Relaxed structures: BaSi on amorphous HfSiO4

The learned potential PET-MAD made the oxide and the electrode by melting and quenching. DFT then relaxed the atoms toward forces of 0.1 eV/Å.

A periodic stack of oxide and electrode (Ba16Hf19O76Si34), relaxed in r2SCAN:
145
Lattice="10.5 0 0 0 10.5 0 0 0 26.2616" pbc="T T T"
Si 4.527 5.774 0.021
Si 9.381 6.986 0.041
Si 1.908 7.417 0.011
O 6.536 1.299 0.263
Hf 6.033 3.302 0.292
O 4.13 0.139 0.396
O 9.034 8.562 0.403
O 9.344 0.844 0.462
O 5.561 6.816 0.621
O 6.32 9.271 0.72
O 1.932 8.802 0.9
Si 5.616 0.211 1.027
O 4.117 4.573 1.025
Hf 2.335 0.469 1.168
O 9.066 6.338 1.531
O 2.218 6.443 1.5
Si 5.83 8.008 1.652
O 2.68 2.266 1.835
O 0.317 4.16 1.784
Si 9.477 1.029 2.049
O 6.655 4.096 2.046
Hf 2.225 4.196 2.003
O 0.554 0.743 2.495
O 4.489 8.381 2.469
O 5.569 0.498 2.611
Hf 9.063 4.51 2.63
O 8.959 2.423 2.696
O 7.015 7.744 2.682
Hf 8.844 8.34 2.657
Hf 2.453 7.91 2.842
O 8.668 10.31 2.766
O 2.743 10.005 3.116
O 0.481 8.15 3.458
Si 6.129 4.361 3.599
O 5.356 5.819 3.621
O 2.268 4.327 3.942
O 9.95 5.394 4.171
Hf 4.747 10.096 4.155
O 5.249 3.197 4.273
O 7.594 4.402 4.297
Hf 1.511 0.637 4.38
O 3.185 7.068 4.507
O 8.822 8.386 4.694
Si 4.784 6.82 4.788
O 5.351 8.347 5.027
Si 10.394 8.403 5.02
O 3.363 0.824 5.137
O 0.866 2.374 5.051
Ba 8.145 1.839 5.185
Si 1.781 3.699 5.352
O 5.889 0.587 5.456
O 0.525 9.832 5.457
Si 10.104 5.669 5.761
Hf 4.729 2.23 6.047
O 0.261 7.175 6.004
O 5.143 6.042 6.171
O 3.058 3.401 6.305
O 0.861 4.718 6.255
O 8.797 5.448 6.659
O 6.368 3.214 6.826
Hf 6.819 5.141 6.983
Ba 6.237 8.976 7.568
Ba 3.013 5.867 7.789
Si 6.173 5.758 9.407
Ba 6.597 2.466 9.498
Ba 2.54 1.688 9.971
Si 4.194 4.655 10.433
Si 4.674 3.022 12.061
Ba 9.192 9.816 12.089
Ba 3.431 8.917 12.63
Ba 6.88 5.764 12.652
Si 6.766 2.437 12.87
Ba 1.519 4.598 13.042
Si 1.215 0.977 13.158
Si 3.368 1.858 13.669
Si 6.441 9.186 13.934
Si 5.481 0.837 14.11
Si 1.058 7.595 14.425
Si 3.356 6.653 14.822
Si 0.757 9.901 14.975
Ba 8.475 1.347 15.241
Si 5.492 7.484 15.23
Ba 5.337 4.024 15.739
Si 9.123 4.507 15.672
Si 0.472 5.882 16.036
Ba 8.541 7.914 16.301
Ba 1.317 2.433 16.494
Si 2.629 5.435 16.697
Ba 3.303 9.016 17.218
Ba 8.716 3.944 19.041
O 1.755 2.269 19.239
O 3.82 0.453 19.267
Si 3.344 1.975 19.504
O 4.511 3.056 19.454
O 3.067 8.65 19.842
O 7.047 2.781 20.67
O 1.69 6.447 20.716
O 4.402 6.569 20.816
Si 3.01 7.394 20.781
O 9.711 2.094 20.864
Ba 9.924 8.786 20.882
O 3.196 1.839 21.21
Hf 1.106 2.114 21.286
Hf 3.789 10.228 21.317
Hf 5.175 2.727 21.475
O 1.148 4.054 21.741
O 7.935 10.434 21.725
O 1.372 10.47 21.707
O 5.521 9.174 21.793
Si 1.106 5.615 22.012
Hf 8.108 1.908 22.065
O 6.662 5.71 22.138
Si 5.098 5.98 22.149
O 4.408 4.489 22.299
O 10.135 6.269 22.252
O 2.819 8.165 22.277
Si 6.959 9.354 22.5
O 7.905 8.026 22.621
Hf 8.346 6.077 23.135
O 6.425 2.393 23.168
O 8.71 3.961 23.301
O 2.112 5.912 23.298
O 1.019 1.827 23.406
O 3.485 10.49 23.445
O 4.577 6.834 23.46
Si 2.999 7.258 23.703
Hf 1.474 10.24 23.713
Hf 5.13 1.031 23.979
O 6.796 10.001 24.043
O 8.636 1.546 24.191
Hf 3.832 3.846 24.16
O 10.081 9.694 24.192
Si 8.793 3.102 24.689
O 2.136 8.317 24.66
Si 1.091 2.434 24.928
O 8.512 6.44 25.066
O 2.169 3.574 25.16
O 5.365 4.89 25.185
O 4.604 2.44 25.34
Hf 8.583 10.233 25.282
O 10.243 3.155 25.385
O 1.494 0.97 25.618
O 3.25 6.567 25.56
O 7.771 3.64 25.794
O 0.446 6.816 25.918

A periodic stack of oxide and electrode (Ba16Hf19O76Si34), relaxed in r2SCAN:
145
Lattice="10.5 0 0 0 10.5 0 0 0 26.0748" pbc="T T T"
Hf 1.896 8.805 0.06
O 4.034 9.41 0.074
O 1.957 2.927 0.207
Si 8.997 8.621 0.407
O 5.783 7.414 0.529
O 1.636 0.118 0.621
Hf 7.76 3.903 0.715
O 8.69 10.194 0.706
O 4.294 1.423 0.881
Hf 0.41 4.292 1.024
O 7.331 1.884 1.515
O 2.906 7.418 1.458
Hf 2.265 1.599 1.716
O 8.633 7.722 1.686
Hf 4.883 8.566 1.837
Si 7.756 0.319 1.869
O 6.324 10.035 2.031
O 8.901 4.861 2.066
O 0.666 6.073 2.238
O 5.943 4.045 2.318
O 0.701 2.829 2.396
Hf 5.398 2.114 2.536
Si 1.857 7.089 2.66
O 3.511 9.878 2.705
O 1.162 8.575 2.872
Hf 9.252 6.576 3.168
O 8.624 0.303 3.259
O 3.55 2.38 3.27
O 1.388 0.62 3.364
O 4.998 7.295 3.414
Si 2.15 9.714 3.57
Hf 5.762 5.283 3.984
O 7.449 6.47 4.04
O 2.357 6.664 4.133
O 6.021 1.31 4.193
Hf 0.364 2.168 4.378
O 9.074 8.407 4.37
Si 9.028 10.023 4.645
O 1.474 3.852 4.728
O 9.093 2.803 5.006
O 2.591 9.237 5.036
O 6.664 3.961 5.088
O 10.052 5.871 5.073
Hf 3.993 7.654 5.236
O 10.282 0.263 5.308
Hf 3.235 2.873 5.407
Hf 7.216 7.887 5.506
O 7.779 9.953 5.731
O 5.433 9.104 5.774
Si 7.86 3.266 5.916
Hf 1.744 5.5 5.856
O 5.699 6.575 5.925
Hf 5.937 0.624 5.961
O 4.146 1.359 6.394
Si 9.421 5.741 6.594
O 7.192 2.073 6.82
O 2.969 6.917 6.753
O 8.466 4.433 6.939
O 8.47 7.062 6.897
O 2.837 4.102 6.983
Ba 1.732 10.439 7.124
O 0.311 5.578 7.426
Ba 4.849 5.812 8.228
Ba 8.518 8.58 9.2
Ba 1.492 3.661 9.253
Ba 7.873 2.528 9.451
Si 0.029 0.696 9.869
Si 5.559 8.222 10.818
Si 6.291 0.055 10.91
Si 7.175 6.443 11.447
Ba 2.552 10.338 11.633
Si 0.041 2.17 11.751
Ba 5.588 2.744 12.729
Si 2.223 3.048 12.667
Ba 10.07 5.254 12.808
Ba 8.832 9.6 12.808
Si 5.381 9.557 12.873
Ba 4.018 6.454 13.169
Si 7.391 6.452 13.908
Si 0.506 1.912 14.098
Si 1.248 8.106 14.128
Si 6.285 8.308 14.752
Si 0.646 10.215 15.073
Ba 4.007 0.044 15.561
Ba 1.985 4.289 16.234
Si 4.583 7.187 16.286
Si 2.222 7.742 16.297
Ba 9.152 7.916 16.739
Si 1.438 9.818 17.271
Ba 5.676 4.417 17.689
O 3.285 4.153 18.712
O 0.721 4.646 18.919
O 8.879 6.147 19.34
Ba 3.82 8.635 19.314
O 8.939 3.466 19.45
O 8.201 9.049 19.396
Si 9.79 4.849 19.696
Ba 0.671 1.08 19.773
Si 2.176 4.517 19.78
O 5.98 0.003 19.935
O 6.383 2.837 19.879
Si 7.502 10.204 20.328
O 8.387 1.103 20.352
Si 7.891 2.689 20.445
O 2.437 5.914 20.574
Hf 8.001 7.478 20.669
O 1.86 3.306 20.875
Hf 5.112 1.599 20.969
O 10.201 4.876 21.242
O 6.144 7.013 21.257
O 2.413 8.289 21.622
O 7.617 9.374 21.766
O 8.083 3.208 21.956
Si 2.456 6.719 22.012
O 9.279 7.153 22.079
O 1.563 1.106 22.302
O 3.84 2.526 22.316
Si 2.208 2.599 22.335
Si 10.099 5.83 22.547
O 6.112 0.952 22.551
O 3.93 6.299 22.658
Si 5.555 6.395 22.656
O 6.375 4.997 22.835
Hf 2.815 9.985 22.828
O 1.146 6.235 22.885
O 4.675 9.227 22.862
Si 7.712 4.125 23.271
O 9.073 5.016 23.537
Hf 6.384 9.669 23.477
O 1.728 3.464 23.604
O 6.12 7.305 23.927
Hf 5.263 2.439 23.953
O 2.031 8.922 24.217
O 3.648 0.857 24.337
O 7.146 3.194 24.491
O 4.022 3.845 24.803
Si 2.424 3.928 25.041
O 6.008 0.354 25.119
O 7.931 8.225 25.257
Si 6.798 7.028 25.451
Si 4.465 0.392 25.677
O 1.602 5.194 25.655
O 7.326 5.55 25.712
O 10.49 8.315 26.039
O 9.485 3.483 26.057
